Relaxed structures: Fm-3m NaCl(100) on I-42m Cu2ZnGeSe4(001)

2 cells of NaCl(100) on 1 of Cu2ZnGeSe4(001), with [010] along [100]; the film is strained by +0.2% and +0.2% in the plane and +0.2% along its normal. The learned potential PET-MAD placed the film on the substrate, for up to three pairs of terminations. DFT then relaxed up to 6 Å on each side of the interface, with the rest of the substrate held and the rest of the film rigid, and the same atoms of each slab alone.

The interface (14 Cl, 8 Cu, 4 Ge, 14 Na, 16 Se and 4 Zn atoms), relaxed in r2SCAN+rVV10:
60
Lattice="5.5615 0 0 0 5.5615 0 0 0 53.76" pbc="T T F"
Cu 2.776 0.016 7.145
Se 4.402 1.509 7.334
Se 1.171 4.062 7.335
Zn 2.779 2.779 8.746
Ge 5.56 5.56 8.806
Se 1.375 1.36 10.244
Se 4.185 4.201 10.244
Cu 2.781 0 11.586
Cu 0 2.781 11.586
Se 4.144 1.417 12.93
Se 1.417 4.144 12.93
Zn 0 0 14.37
Ge 2.781 2.781 14.37
Se 1.417 1.417 15.809
Se 4.144 4.144 15.809
Cu 2.781 0 17.154
Cu 0 2.781 17.154
Se 4.198 1.363 18.498
Se 1.363 4.198 18.498
Ge 0 0 19.938
Zn 2.781 2.781 19.938
Se 1.363 1.363 21.377
Se 4.198 4.198 21.377
Cu 2.786 0.005 22.73
Cu 5.556 2.776 22.709
Se 1.401 4.142 24.05
Se 4.148 1.43 24.065
Ge 2.759 2.786 25.494
Zn 5.559 5.553 25.517
Se 1.589 1.263 26.941
Se 4.022 4.241 26.928
Cu 5.365 2.509 27.585
Cl 4.484 1.662 29.797
Na 1.72 1.611 29.922
Cl 1.565 4.393 29.949
Na 4.34 4.456 29.919
Cl 1.659 1.635 32.693
Na 4.443 1.654 32.66
Na 1.616 4.415 32.669
Cl 4.398 4.433 32.691
Na 1.637 1.644 35.466
Cl 4.418 1.644 35.466
Cl 1.637 4.425 35.466
Na 4.418 4.425 35.466
Cl 1.637 1.644 38.247
Na 4.418 1.644 38.247
Na 1.637 4.425 38.247
Cl 4.418 4.425 38.247
Na 1.637 1.644 41.027
Cl 4.418 1.644 41.027
Cl 1.637 4.425 41.027
Na 4.418 4.425 41.027
Cl 1.641 1.645 43.794
Na 4.43 1.651 43.825
Na 1.65 4.432 43.825
Cl 4.421 4.426 43.794
Na 1.642 1.646 46.532
Na 4.423 4.427 46.532
Cl 4.422 1.644 46.638
Cl 1.642 4.425 46.638

The strained slab of Fm-3m NaCl(100) alone (14 Cl and 14 Na atoms), relaxed in r2SCAN+rVV10:
28
Lattice="5.5615 0 0 0 5.5615 0 0 0 30.24" pbc="T T F"
Cl 4.426 1.644 6.736
Cl 1.641 4.428 6.729
Na 1.648 1.648 6.845
Na 4.419 4.425 6.844
Na 4.429 1.643 9.544
Na 1.645 4.431 9.536
Cl 1.644 1.646 9.575
Cl 4.421 4.424 9.571
Na 1.632 1.643 12.339
Cl 4.413 1.643 12.339
Cl 1.632 4.423 12.339
Na 4.413 4.423 12.339
Cl 1.632 1.643 15.119
Na 4.413 1.643 15.119
Na 1.632 4.423 15.119
Cl 4.413 4.423 15.119
Na 1.632 1.643 17.9
Cl 4.413 1.643 17.9
Cl 1.632 4.423 17.9
Na 4.413 4.423 17.9
Cl 1.636 1.643 20.667
Na 4.426 1.649 20.698
Na 1.645 4.43 20.698
Cl 4.417 4.424 20.667
Na 1.638 1.645 23.405
Na 4.418 4.426 23.405
Cl 4.418 1.643 23.511
Cl 1.637 4.424 23.511
